Relaxed structures from a DFT study of these cases, among others:
- the (100) surface of Rh2Si (Pnma)
- the (111) surface of Rh2Si (Pnma)
- the (102) surface of Rh2Si (Pnma)
- the (101) surface of Rh2Si (Pnma)
- the (011) surface of Rh2Si (Pnma)
- the (110) surface of Rh2Si (Pnma)
- the (010) surface of Rh2Si (Pnma)
- the (012) surface of Rh2Si (Pnma)

They can include metastable forms and reference structures, such as a clean host or a free molecule. Learned potentials proposed many of the starting structures, and made any amorphous part.

A slab (38 Rh and 16 Si atoms), relaxed in rev-vdW-DF2 with the first 12 atoms held:
54
Lattice="6.7297 0 0 -2.315 8.0694 0 0 0 26" pbc="T T F"
Rh 0.761 5.355 10.954
Si -1.515 7.01 11.099
Si -0.1 3.049 11.27
Rh 4.943 4.725 11.871
Rh 2.968 6.703 12.114
Rh 0.421 7.801 12.284
Rh 0.171 0.92 12.403
Rh 4.354 2.019 12.573
Rh 2.379 3.996 12.816
Si 0.692 5.673 13.417
Si 2.107 1.712 13.588
Rh -0.169 3.367 13.733
Rh 2.917 2.22 6.252
Rh 0.79 4.122 6.429
Rh 5.09 5.24 6.537
Rh 2.446 6.386 6.603
Rh -0.084 7.616 6.815
Rh 0.366 1.515 6.946
Si 5.263 3.041 7.441
Si 4.382 7.287 7.617
Rh 4.534 0.753 7.849
Rh 3.082 4.162 8.058
Si 0.746 5.754 8.135
Si 2.25 1.795 8.387
Rh 0.534 3.457 8.973
Rh -1.451 5.462 9.215
Rh 2.729 6.526 9.338
Rh 0.203 7.741 9.488
Rh -0.045 0.731 9.621
Rh 4.701 2.725 9.845
Si 3.014 4.4 10.492
Si 4.454 0.453 10.656
Rh 2.15 2.107 10.796
Rh -1.557 6.614 13.891
Si 5.183 0.199 14.031
Si 4.308 4.322 14.194
Rh 2.621 5.996 14.842
Rh 0.637 7.99 15.066
Rh 0.389 0.98 15.198
Rh 4.592 2.195 15.349
Rh 2.043 3.26 15.472
Rh 0.059 5.265 15.715
Si -1.658 6.927 16.301
Si -0.154 2.967 16.552
Rh 4.241 4.559 16.628
Rh 2.787 7.969 16.837
Si 2.939 1.434 17.07
Si 2.061 5.682 17.246
Rh 0.225 7.206 17.741
Rh 0.675 1.105 17.872
Rh 4.875 2.335 18.084
Rh 2.232 3.482 18.15
Rh -0.198 4.599 18.258
Rh 4.403 6.499 18.435

A slab (36 Rh and 16 Si atoms), relaxed in rev-vdW-DF2 with the first 12 atoms held:
52
Lattice="6.7297 0 0 -2.315 8.0694 0 0 0 26" pbc="T T F"
Rh 0.761 5.355 10.711
Si -1.515 7.01 10.856
Si -0.1 3.049 11.027
Rh 4.943 4.725 11.628
Rh 2.968 6.703 11.871
Rh 0.421 7.801 12.041
Rh 0.171 0.92 12.16
Rh 4.354 2.019 12.331
Rh 2.379 3.996 12.573
Si 0.692 5.673 13.174
Si 2.107 1.712 13.345
Rh -0.169 3.367 13.49
Rh 0.573 4.25 6.203
Rh 4.937 5.323 6.298
Rh 2.417 6.38 6.391
Rh -0.099 7.544 6.649
Rh 0.344 1.556 6.713
Si 5.302 3.118 7.29
Si 4.349 7.343 7.396
Rh 4.468 0.828 7.591
Rh 3.066 4.036 7.758
Si 2.293 1.753 7.981
Si 0.786 5.75 7.987
Rh 0.562 3.441 8.724
Rh -1.461 5.439 8.964
Rh 2.759 6.54 9.126
Rh 0.198 7.743 9.273
Rh -0.04 0.751 9.374
Rh 4.699 2.728 9.644
Si 3.008 4.398 10.222
Si 4.459 0.45 10.407
Rh 2.145 2.105 10.536
Rh -1.553 6.616 13.665
Si 5.178 0.202 13.794
Si 4.315 4.323 13.979
Rh 2.623 5.993 14.557
Rh 0.632 7.971 14.827
Rh 0.394 0.978 14.928
Rh 4.563 2.181 15.075
Rh 2.054 3.282 15.237
Rh 0.03 5.281 15.477
Si -0.193 2.972 16.214
Si -1.701 6.969 16.22
Rh 4.257 4.685 16.443
Rh 2.855 7.893 16.61
Si 2.974 1.377 16.806
Si 2.02 5.603 16.911
Rh 0.248 7.164 17.488
Rh 0.692 1.177 17.552
Rh 4.906 2.341 17.81
Rh 2.386 3.398 17.903
Rh 0.02 4.471 17.999

A slab (42 Rh and 20 Si atoms), relaxed in rev-vdW-DF2 with the first 10 atoms held:
62
Lattice="6.7297 0 0 -2.315 8.0694 0 0 0 28" pbc="T T F"
Rh -0.061 0.752 12.16
Rh 4.694 2.73 12.403
Si 3.007 4.406 13.003
Si 4.422 0.445 13.174
Rh 2.146 2.1 13.319
Rh 0.761 5.355 13.476
Si -1.515 7.01 13.621
Si -0.1 3.049 13.792
Rh 4.943 4.725 14.392
Rh 2.968 6.703 14.635
Rh 4.899 5.197 6.225
Rh 1.189 3.91 6.386
Rh 2.322 6.413 6.37
Rh 2.613 0.067 6.6
Si 0.858 1.689 7.109
Si 0.107 5.891 7.321
Rh 4.421 7.606 7.53
Rh 5.473 2.829 7.601
Si 3.174 4.484 7.641
Si 4.574 0.562 7.814
Rh 2.832 2.261 8.379
Rh 0.826 4.164 8.943
Rh 5.051 5.273 8.961
Rh 2.474 6.423 9.046
Rh -0.049 7.554 9.222
Rh 0.323 1.469 9.502
Si 5.356 3.145 10.061
Si 4.425 7.248 10.219
Rh 4.456 0.868 10.292
Rh 3.101 4.081 10.531
Si 0.793 5.772 10.731
Si 2.27 1.803 10.8
Rh 0.554 3.44 11.494
Rh -1.441 5.435 11.708
Rh 2.744 6.549 11.855
Rh 0.172 7.752 11.981
Rh 0.421 7.773 14.815
Rh 0.163 0.906 14.94
Rh 4.348 2.02 15.087
Rh 2.352 4.014 15.301
Si 0.636 5.651 15.995
Si 2.114 1.683 16.065
Rh -0.195 3.373 16.264
Rh -1.55 6.588 16.503
Si 5.211 0.208 16.576
Si 4.281 4.311 16.735
Rh 2.583 5.986 17.293
Rh 0.639 7.968 17.573
Rh 0.432 1.033 17.75
Rh 4.583 2.181 17.834
Rh 2.079 3.293 17.852
Rh 0.072 5.194 18.415
Si -1.669 6.893 18.981
Si -0.27 2.971 19.154
Rh 4.161 4.626 19.194
Rh 2.899 7.918 19.265
Si 2.795 1.564 19.473
Si 2.047 5.766 19.685
Rh 0.291 7.388 20.195
Rh 0.581 1.043 20.427
Rh 1.715 3.544 20.409
Rh 4.733 2.257 20.569

A slab (40 Rh and 18 Si atoms), relaxed in rev-vdW-DF2 with the first 12 atoms held:
58
Lattice="5.4506 0 0 0 10.8265 0 0 0 26" pbc="T T F"
Si 1.522 9.066 11.214
Rh 4.582 8.889 11.402
Rh 0.141 0.679 11.499
Rh 2.866 0.146 12.067
Rh 1.857 2.762 12.163
Si 4.247 2.586 12.351
Si 1.204 5.091 12.565
Rh 3.594 4.915 12.753
Rh 2.585 7.531 12.85
Rh 5.31 6.998 13.417
Rh 0.869 9.614 13.514
Si 3.929 9.438 13.702
Rh 4.608 3.25 6.209
Rh 0.137 5.798 6.402
Rh 2.892 5.336 6.708
Rh 1.783 7.879 6.764
Si 4.129 7.611 6.995
Si 1.253 10.206 7.225
Rh 3.655 10.002 7.348
Rh 2.612 1.768 7.496
Rh 5.384 1.262 7.919
Rh 0.908 3.825 8.095
Si 3.836 3.712 8.298
Si 1.517 6.197 8.503
Rh 4.55 5.985 8.794
Rh 0.131 8.636 8.81
Rh 2.852 8.123 9.343
Rh 1.881 10.733 9.479
Si 4.288 10.545 9.598
Si 1.21 2.2 9.856
Rh 3.625 2.028 10.03
Rh 2.571 4.653 10.168
Rh 5.334 4.099 10.71
Rh 0.87 6.732 10.808
Si 3.914 6.582 11.028
Si 1.537 1.095 13.889
Rh 4.581 0.945 14.109
Rh 0.117 3.578 14.206
Rh 2.879 3.024 14.748
Rh 1.826 5.649 14.887
Si 4.241 5.477 15.061
Si 1.162 7.958 15.319
Rh 3.57 7.77 15.437
Rh 2.599 10.381 15.573
Rh 0.901 1.692 16.122
Rh 5.32 9.867 16.106
Si 3.933 1.48 16.413
Si 1.615 3.965 16.618
Rh 4.542 3.851 16.822
Rh 0.066 6.415 16.998
Rh 2.839 5.909 17.42
Rh 1.796 8.502 17.568
Si 4.198 8.297 17.692
Si 1.322 0.066 17.921
Rh 2.559 2.341 18.209
Rh 3.668 10.625 18.153
Rh 5.313 1.879 18.515
Rh 0.842 4.427 18.708

A slab (40 Rh and 20 Si atoms), relaxed in rev-vdW-DF2 with the first 12 atoms held:
60
Lattice="5.4506 0 0 0 10.8265 0 0 0 26" pbc="T T F"
Rh 5.31 4.12 11.402
Rh 0.869 6.736 11.499
Si 3.929 6.56 11.687
Si 1.522 9.066 11.901
Rh 4.582 8.889 12.089
Rh 0.141 0.679 12.185
Rh 2.866 0.146 12.753
Rh 1.857 2.762 12.85
Si 4.247 2.586 13.037
Si 1.204 5.091 13.251
Rh 3.594 4.915 13.439
Rh 2.585 7.531 13.536
Rh 1.116 1.009 6.146
Rh 5.336 9.207 6.214
Si 4.26 0.732 6.437
Si 1.542 3.341 6.598
Rh 4.589 3.108 6.693
Rh 0.167 5.701 6.936
Rh 2.898 5.201 7.296
Rh 1.863 7.735 7.425
Si 4.208 7.569 7.509
Si 1.176 10.138 7.869
Rh 3.498 9.999 8.005
Rh 2.628 1.808 8.208
Rh 5.329 1.237 8.688
Rh 0.864 3.874 8.843
Si 3.925 3.701 8.956
Si 1.523 6.186 9.181
Rh 4.561 6.013 9.392
Rh 0.091 8.634 9.438
Rh 2.843 8.095 10.044
Rh 1.857 10.707 10.152
Si 4.242 10.518 10.305
Si 1.239 2.21 10.572
Rh 3.631 2.031 10.74
Rh 2.59 4.65 10.838
Rh 5.316 7.001 14.1
Rh 0.906 9.62 14.198
Si 3.965 9.441 14.367
Si 1.516 1.133 14.634
Rh 4.583 0.944 14.787
Rh 0.117 3.556 14.894
Rh 2.816 3.017 15.501
Rh 1.836 5.638 15.546
Si 4.249 5.465 15.758
Si 1.2 7.95 15.982
Rh 3.589 7.777 16.095
Rh 2.604 10.414 16.251
Rh 5.353 9.843 16.73
Rh 0.773 1.652 16.934
Si 3.902 1.513 17.069
Si 1.483 4.082 17.429
Rh 4.588 3.916 17.513
Rh 0.173 6.45 17.643
Rh 2.892 5.95 18.002
Rh 1.864 8.542 18.246
Si 4.268 8.31 18.34
Si 1.536 0.092 18.501
Rh 2.611 2.444 18.725
Rh 3.842 10.642 18.792

A slab (36 Rh and 20 Si atoms), relaxed in rev-vdW-DF2 with the first 12 atoms held:
56
Lattice="5.4506 0 0 0 10.8265 0 0 0 26" pbc="T T F"
Rh 5.31 4.12 11.118
Rh 0.869 6.736 11.214
Si 3.929 6.56 11.402
Si 1.522 9.066 11.616
Rh 4.582 8.889 11.804
Rh 0.141 0.679 11.901
Rh 2.866 0.146 12.468
Rh 1.857 2.762 12.565
Si 4.247 2.586 12.753
Si 1.204 5.091 12.967
Rh 3.594 4.915 13.155
Rh 2.585 7.531 13.251
Si 4.173 0.892 6.229
Rh 4.618 3.166 6.392
Si 1.514 3.375 6.356
Rh 0.158 5.751 6.7
Rh 2.865 5.223 7.052
Rh 1.793 7.801 7.149
Si 4.148 7.555 7.307
Rh 3.632 9.937 7.614
Si 1.28 10.08 7.671
Rh 2.598 1.767 7.79
Rh 5.402 1.156 8.278
Rh 0.847 3.841 8.579
Si 3.9 3.682 8.664
Si 1.526 6.191 8.906
Rh 4.567 5.993 9.13
Rh 0.105 8.632 9.191
Rh 2.859 8.108 9.74
Rh 1.89 10.727 9.883
Si 4.277 10.545 9.984
Si 1.235 2.204 10.292
Rh 3.639 2.045 10.429
Rh 2.582 4.647 10.55
Rh 5.308 7.005 13.82
Rh 0.914 9.606 13.94
Si 3.961 9.447 14.077
Si 1.552 1.106 14.385
Rh 4.616 0.924 14.486
Rh 0.134 3.544 14.63
Rh 2.83 3.02 15.178
Rh 1.841 5.659 15.239
Si 4.251 5.461 15.463
Si 1.174 7.97 15.706
Rh 3.573 7.81 15.79
Rh 2.677 10.495 16.092
Rh 5.323 9.885 16.579
Si 4.005 1.571 16.698
Rh 0.907 1.714 16.755
Si 1.423 4.096 17.062
Rh 4.518 3.851 17.22
Rh 0.14 6.428 17.318
Rh 2.883 5.901 17.669
Si 4.239 8.277 18.014
Rh 1.893 8.485 17.978
Si 1.448 10.759 18.14

A slab (40 Rh and 20 Si atoms), relaxed in rev-vdW-DF2 with the first 12 atoms held:
60
Lattice="5.4506 0 0 0 10.8265 0 0 0 27" pbc="T T F"
Si 1.204 2.213 11.402
Rh 3.594 2.037 11.59
Rh 2.585 4.653 11.687
Rh 5.31 4.12 12.255
Rh 0.869 6.736 12.351
Si 3.929 6.56 12.539
Si 1.522 9.066 12.753
Rh 4.582 8.889 12.941
Rh 0.141 0.679 13.037
Rh 2.866 0.146 13.605
Rh 1.857 2.762 13.702
Si 4.247 2.586 13.89
Si 1.161 7.317 6.192
Rh 3.535 7.185 6.275
Rh 2.587 9.761 6.537
Rh 0.916 1.006 6.94
Rh 5.318 9.227 6.858
Si 4.022 0.76 7.154
Si 1.45 3.316 7.42
Rh 4.508 3.149 7.533
Rh 0.087 5.729 7.57
Rh 2.772 5.203 8.085
Rh 1.876 7.845 8.385
Si 4.278 7.657 8.47
Si 1.199 10.194 8.687
Rh 2.592 1.774 8.99
Rh 3.622 9.964 8.951
Rh 5.316 1.274 9.521
Rh 0.84 3.873 9.667
Si 3.879 3.708 9.782
Si 1.513 6.161 10.048
Rh 4.554 6.018 10.211
Rh 0.148 8.626 10.348
Rh 2.857 8.086 10.947
Rh 1.852 10.711 10.994
Si 4.26 10.553 11.203
Si 1.191 5.073 14.089
Rh 3.598 4.915 14.298
Rh 2.594 7.539 14.346
Rh 5.302 7 14.945
Rh 0.896 9.608 15.081
Si 3.938 9.465 15.244
Si 1.572 1.091 15.51
Rh 4.61 0.926 15.625
Rh 0.134 3.525 15.771
Rh 2.859 3.025 16.302
Rh 1.828 5.661 16.341
Si 4.252 5.431 16.606
Si 1.173 7.968 16.823
Rh 3.575 7.78 16.907
Rh 2.679 10.422 17.207
Rh 5.364 9.897 17.722
Rh 0.943 1.65 17.759
Si 4 1.483 17.872
Si 1.429 4.039 18.138
Rh 4.535 3.793 18.352
Rh 0.133 6.399 18.434
Rh 2.864 5.864 18.755
Rh 1.916 8.441 19.017
Si 4.289 8.308 19.1
